Relaxed surfaces of VNiB (Cmcm)

Miller indices refer to the conventional cell with roughly a = 3.0 Å, b = 12.7 Å, c = 2.9 Å. A slab's termination, or an adsorbate's site, needn't be the most stable one. Unless it was free, the lattice is the bulk crystal's, which may come from another functional.

A (010) slab (4 B, 4 Ni and 4 V atoms), relaxed in RPBE:
12
Lattice="2.9678 0 0 0 3.0885 0 0 0 26.2442" pbc="T T F"
Ni 0.742 0 7.274
V 2.226 1.544 8.684
B 0.742 0 9.42
B 2.226 0 10.345
V 0.742 1.544 11.081
Ni 2.226 0 12.487
Ni 0.742 1.544 13.757
V 2.226 0 15.163
B 0.742 1.544 15.899
B 2.226 1.544 16.825
V 0.742 0 17.561
Ni 2.226 1.544 18.97

A (010) slab with C added as an adsorbate (16 B, 1 C, 16 Ni and 16 V atoms), relaxed in RPBE with the first 32 atoms held:
49
Lattice="0 6.1771 0 -5.9356 -3.0885 0 0 0 26.2442" pbc="T T F"
Ni -5.194 0 6.024
Ni -2.226 0 6.024
Ni -5.194 3.089 6.024
Ni -2.226 3.089 6.024
V -3.71 -1.544 7.434
V -3.71 1.544 7.434
V -0.742 1.544 7.434
V -0.742 4.633 7.434
B -5.194 0 8.17
B -2.226 0 8.17
B -5.194 3.089 8.17
B -2.226 3.089 8.17
B -3.71 0 9.095
B -0.742 0 9.095
B -3.71 3.089 9.095
B -0.742 3.089 9.095
V -5.194 -1.544 9.831
V -5.194 1.544 9.831
V -2.226 1.544 9.831
V -2.226 4.633 9.831
Ni -3.71 0 11.237
Ni -0.742 0 11.237
Ni -3.71 3.089 11.237
Ni -0.742 3.089 11.237
Ni -5.194 -1.544 12.507
Ni -5.194 1.544 12.507
Ni -2.226 1.544 12.507
Ni -2.226 4.633 12.507
V -3.71 0 13.913
V -0.742 0 13.913
V -3.71 3.089 13.913
V -0.742 3.089 13.913
B -5.194 -1.574 14.632
B -5.194 1.574 14.632
B -2.226 1.544 14.661
B -2.226 4.633 14.661
B -3.71 -1.551 15.585
B -0.742 1.537 15.585
B -3.71 1.551 15.585
B -0.742 4.64 15.586
V -5.194 0 16.163
V -2.193 0 16.317
V -5.194 3.089 16.316
V -2.259 3.089 16.318
Ni -3.889 -1.319 17.769
Ni -3.889 1.32 17.769
Ni -0.563 1.769 17.769
Ni -0.562 4.408 17.769
C -5.194 0 18.316

A (010) slab with O added as an adsorbate (16 B, 16 Ni, 1 O and 16 V atoms), relaxed in RPBE with the first 32 atoms held:
49
Lattice="0 6.1771 0 -5.9356 -3.0885 0 0 0 26.2442" pbc="T T F"
Ni -5.194 0 6.024
Ni -2.226 0 6.024
Ni -5.194 3.089 6.024
Ni -2.226 3.089 6.024
V -3.71 -1.544 7.434
V -3.71 1.544 7.434
V -0.742 1.544 7.434
V -0.742 4.633 7.434
B -5.194 0 8.17
B -2.226 0 8.17
B -5.194 3.089 8.17
B -2.226 3.089 8.17
B -3.71 0 9.095
B -0.742 0 9.095
B -3.71 3.089 9.095
B -0.742 3.089 9.095
V -5.194 -1.544 9.831
V -5.194 1.544 9.831
V -2.226 1.544 9.831
V -2.226 4.633 9.831
Ni -3.71 0 11.237
Ni -0.742 0 11.237
Ni -3.71 3.089 11.237
Ni -0.742 3.089 11.237
Ni -5.194 -1.544 12.507
Ni -5.194 1.544 12.507
Ni -2.226 1.544 12.507
Ni -2.226 4.633 12.507
V -3.71 0 13.913
V -0.742 0 13.913
V -3.71 3.089 13.913
V -0.742 3.089 13.913
B -5.194 -1.559 14.638
B -5.194 1.559 14.638
B -2.226 1.544 14.653
B -2.226 4.633 14.653
B -3.711 -1.556 15.578
B -0.74 1.533 15.578
B -3.711 1.556 15.578
B -0.74 4.644 15.578
V -5.194 0 16.258
V -2.259 0 16.309
V -5.194 3.089 16.345
V -2.193 3.089 16.309
Ni -3.783 -1.509 17.708
Ni -3.783 1.509 17.708
Ni -0.669 1.581 17.708
Ni -0.669 4.597 17.708
O -5.192 3.089 18.226

A (010) slab with O added as an adsorbate (16 B, 16 Ni, 1 O and 16 V atoms), relaxed in RPBE with the first 32 atoms held:
49
Lattice="0 6.1771 0 -5.9356 -3.0885 0 0 0 26.2442" pbc="T T F"
Ni -5.194 0 6.024
Ni -2.226 0 6.024
Ni -5.194 3.089 6.024
Ni -2.226 3.089 6.024
V -3.71 -1.544 7.434
V -3.71 1.544 7.434
V -0.742 1.544 7.434
V -0.742 4.633 7.434
B -5.194 0 8.17
B -2.226 0 8.17
B -5.194 3.089 8.17
B -2.226 3.089 8.17
B -3.71 0 9.095
B -0.742 0 9.095
B -3.71 3.089 9.095
B -0.742 3.089 9.095
V -5.194 -1.544 9.831
V -5.194 1.544 9.831
V -2.226 1.544 9.831
V -2.226 4.633 9.831
Ni -3.71 0 11.237
Ni -0.742 0 11.237
Ni -3.71 3.089 11.237
Ni -0.742 3.089 11.237
Ni -5.194 -1.544 12.507
Ni -5.194 1.544 12.507
Ni -2.226 1.544 12.507
Ni -2.226 4.633 12.507
V -3.71 0 13.913
V -0.742 0 13.913
V -3.71 3.089 13.913
V -0.742 3.089 13.913
B -5.188 -1.552 14.65
B -2.232 1.536 14.65
B -5.188 1.552 14.65
B -2.232 4.641 14.65
B -0.742 1.572 15.536
B -0.742 4.605 15.536
B -3.71 -1.544 15.59
B -3.71 1.544 15.59
V -5.165 0 16.281
V -2.254 3.089 16.281
V -2.129 0 16.387
V -5.29 3.089 16.387
Ni -3.71 -1.544 17.705
Ni -3.71 1.544 17.705
Ni -0.742 1.876 17.775
Ni -0.742 4.301 17.775
O -0.742 0 17.879
